Relaxed surfaces of Ca5UN5 (C2/m)

Miller indices refer to the conventional cell with roughly a = 11.2 Å, b = 4.9 Å, c = 7.0 Å, beta = 108.8°. A slab's termination, or an adsorbate's site, needn't be the most stable one. Unless it was free, the lattice is the bulk crystal's, which may come from another functional.

A (010) slab (20 Ca, 20 N and 4 U atoms, net moment 4 μB), relaxed in r2SCAN:
44
Lattice="6.9148 0 0 -3.3375 10.5072 0 0 0 22.7831" pbc="T T F"
Ca 0 0 7.522
Ca 3.584 3.418 7.687
Ca -0.006 7.09 7.687
U 3.457 0 7.816
N 1.98 1.511 7.8
N 5.026 1.516 7.756
Ca -0.127 3.316 7.761
Ca 3.705 7.191 7.761
N -1.449 8.991 7.756
N 1.598 8.996 7.8
N -1.669 5.254 7.962
N -0.084 3.632 10.112
N 3.665 3.736 10.125
U -1.669 5.254 10.136
Ca 1.789 5.254 10.14
N -0.087 6.771 10.125
N 3.661 6.876 10.112
N 3.457 0 10.17
Ca 5.154 1.786 10.185
Ca 1.846 1.916 10.188
Ca 1.731 8.591 10.188
Ca -1.577 8.722 10.185
Ca 0 0 12.643
U 3.457 0 12.647
Ca -0.058 3.337 12.595
Ca 3.55 3.468 12.598
N -1.669 5.254 12.613
Ca 0.028 7.039 12.598
Ca 3.635 7.17 12.595
N 5.039 1.518 12.658
N 1.872 1.622 12.671
N 1.705 8.885 12.671
N -1.461 8.989 12.658
N 3.457 0 14.821
Ca 1.916 1.937 15.023
N -0.191 3.743 14.983
N 3.677 3.737 15.028
U -1.669 5.254 14.967
N -0.1 6.77 15.028
N 3.768 6.765 14.983
Ca 1.661 8.57 15.023
Ca 5.12 1.836 15.097
Ca -1.542 8.671 15.097
Ca 1.789 5.254 15.261

A (010) slab with CO added as an adsorbate (1 C, 20 Ca, 20 N, 1 O and 4 U atoms, net moment 2 μB), relaxed in r2SCAN with the first 22 atoms held:
46
Lattice="6.9148 0 0 -3.3375 10.5072 0 0 0 22.7831" pbc="T T F"
Ca 0 0 6.272
Ca 3.584 3.418 6.437
Ca -0.006 7.09 6.437
N 5.026 1.516 6.506
Ca -0.127 3.316 6.511
Ca 3.705 7.191 6.511
N -1.449 8.991 6.506
U 3.457 0 6.566
N 1.98 1.511 6.55
N 1.598 8.996 6.55
N -1.669 5.254 6.712
N 3.457 0 8.92
Ca 5.154 1.786 8.935
Ca 1.846 1.916 8.938
N -0.084 3.632 8.862
N 3.665 3.736 8.875
U -1.669 5.254 8.886
Ca 1.789 5.254 8.89
N -0.087 6.771 8.875
N 3.661 6.876 8.862
Ca 1.731 8.591 8.938
Ca -1.577 8.722 8.935
Ca 3.635 7.2 11.268
U 3.448 0.011 11.376
N 5.072 1.554 11.416
N 1.852 1.658 11.403
Ca -0.044 3.274 11.353
Ca 3.555 3.451 11.369
Ca 0.023 7.045 11.386
Ca 3.565 10.496 11.4
N 5.227 5.265 11.469
N 1.754 8.799 11.469
N -1.544 8.902 11.474
N 3.428 0.009 13.626
U -1.57 5.139 13.725
Ca 5.123 1.787 13.841
Ca 1.879 1.905 13.771
N -0.041 3.606 13.759
N 3.718 3.793 13.816
N -0.146 6.715 13.832
Ca 1.567 8.692 13.804
Ca -1.503 8.798 13.836
Ca 1.696 5.143 14.119
N 3.423 7.113 14.529
C 3.627 7.111 15.728
O 3.838 7.102 16.887

A (010) slab with CO added as an adsorbate (1 C, 20 Ca, 20 N, 1 O and 4 U atoms, net moment 2 μB), relaxed in r2SCAN with the first 22 atoms held:
46
Lattice="6.9148 0 0 -3.3375 10.5072 0 0 0 22.7831" pbc="T T F"
Ca 0 0 6.272
Ca 3.584 3.418 6.437
Ca -0.006 7.09 6.437
N 5.026 1.516 6.506
Ca -0.127 3.316 6.511
Ca 3.705 7.191 6.511
N -1.449 8.991 6.506
U 3.457 0 6.566
N 1.98 1.511 6.55
N 1.598 8.996 6.55
N -1.669 5.254 6.712
N 3.457 0 8.92
Ca 5.154 1.786 8.935
Ca 1.846 1.916 8.938
N -0.084 3.632 8.862
N 3.665 3.736 8.875
U -1.669 5.254 8.886
Ca 1.789 5.254 8.89
N -0.087 6.771 8.875
N 3.661 6.876 8.862
Ca 1.731 8.591 8.938
Ca -1.577 8.722 8.935
U 3.458 0 11.298
Ca -0.049 3.363 11.332
Ca 3.627 7.144 11.332
Ca 0 0 11.44
Ca 3.55 3.468 11.363
N -1.669 5.253 11.351
Ca 0.028 7.039 11.363
N 5.034 1.514 11.456
N 1.884 1.611 11.45
N 1.694 8.896 11.451
N -1.457 8.993 11.457
N -0.081 3.658 13.732
U -1.669 5.253 13.711
N 3.659 6.849 13.732
Ca 1.796 2.136 13.769
N 3.652 3.698 13.796
N -0.073 6.809 13.796
Ca 1.784 8.37 13.768
Ca 5.212 1.963 13.86
Ca -1.635 8.544 13.86
Ca 1.789 5.253 14.102
N 3.457 0.002 14.284
C 0.123 10.489 15.5
O 0.126 10.466 16.68
